Relaxed structures: Fm-3m Rh(100) on I4/mmm Ba4As2O(001)

4 cells of Rh(100) on 1 of Ba4As2O(001), with [01-1] along [010]; the film is strained by −4.3% and −4.3% in the plane and +3.8% along its normal. The learned potential PET-MAD placed the film on the substrate, for up to three pairs of terminations. DFT then relaxed up to 6 Å on each side of the interface, with the rest of the substrate held and the rest of the film rigid, and the same atoms of each slab alone.

The interface (As6Ba12O3Rh28), relaxed in r2SCAN+rVV10:
49
Lattice="5.1361 0 0 0 5.1361 0 0 0 50.4" pbc="T T F"
Ba 0.001 0.014 6.699
As 2.565 2.566 7.431
O 0.003 0.004 9.263
Ba 2.565 0.003 9.675
Ba 5.133 2.574 9.679
As 2.568 2.568 12.169
Ba 0 0 12.847
Ba 2.568 2.568 15.429
As 0 0 16.107
Ba 2.568 0 18.449
Ba 0 2.568 18.449
O 2.568 2.568 18.449
As 0 0 20.79
Ba 2.568 2.568 21.468
Ba 0 0 24.05
As 2.568 2.568 24.729
O 5.136 5.135 26.711
Ba 2.567 0 26.915
Ba 5.135 2.567 27.122
As 2.565 2.563 29.624
Ba 5.134 5.133 29.71
Rh 1.263 2.563 31.829
Rh 3.864 2.562 31.828
Rh 1.31 5.13 32.12
Rh 3.822 5.13 32.12
Rh 5.133 1.3 33.936
Rh 5.133 3.825 33.936
Rh 2.565 1.301 33.977
Rh 2.565 3.824 33.977
Rh 1.276 2.563 35.924
Rh 3.854 2.562 35.924
Rh 1.28 5.131 35.917
Rh 3.85 5.131 35.917
Rh 2.565 1.279 37.893
Rh 5.133 1.279 37.893
Rh 2.565 3.847 37.893
Rh 5.133 3.847 37.893
Rh 1.282 2.562 39.853
Rh 3.85 2.562 39.853
Rh 1.282 5.13 39.853
Rh 3.85 5.13 39.853
Rh 0 1.276 41.808
Rh 2.568 1.276 41.808
Rh 0 3.844 41.808
Rh 2.568 3.844 41.808
Rh 1.287 2.561 43.732
Rh 3.855 2.561 43.732
Rh 1.287 5.128 43.732
Rh 3.855 5.128 43.732

The strained slab of Fm-3m Rh(100) alone (Rh28), relaxed in r2SCAN+rVV10:
28
Lattice="5.1361 0 0 0 5.1361 0 0 0 25.6" pbc="T T F"
Rh 1.278 2.562 6.939
Rh 3.846 2.562 6.939
Rh 1.278 5.13 6.939
Rh 3.846 5.13 6.939
Rh 2.561 1.278 8.868
Rh 5.129 1.278 8.868
Rh 2.561 3.846 8.868
Rh 5.129 3.846 8.868
Rh 1.277 2.562 10.825
Rh 3.845 2.562 10.825
Rh 1.277 5.13 10.825
Rh 3.845 5.13 10.825
Rh 2.56 1.278 12.8
Rh 5.128 1.278 12.8
Rh 2.56 3.846 12.8
Rh 5.128 3.846 12.8
Rh 1.278 2.562 14.761
Rh 3.846 2.562 14.761
Rh 1.278 5.13 14.761
Rh 3.846 5.13 14.761
Rh 2.564 1.276 16.716
Rh 5.132 1.276 16.716
Rh 2.564 3.844 16.716
Rh 5.132 3.844 16.716
Rh 1.282 2.56 18.64
Rh 3.85 2.56 18.64
Rh 1.282 5.128 18.64
Rh 3.85 5.128 18.64
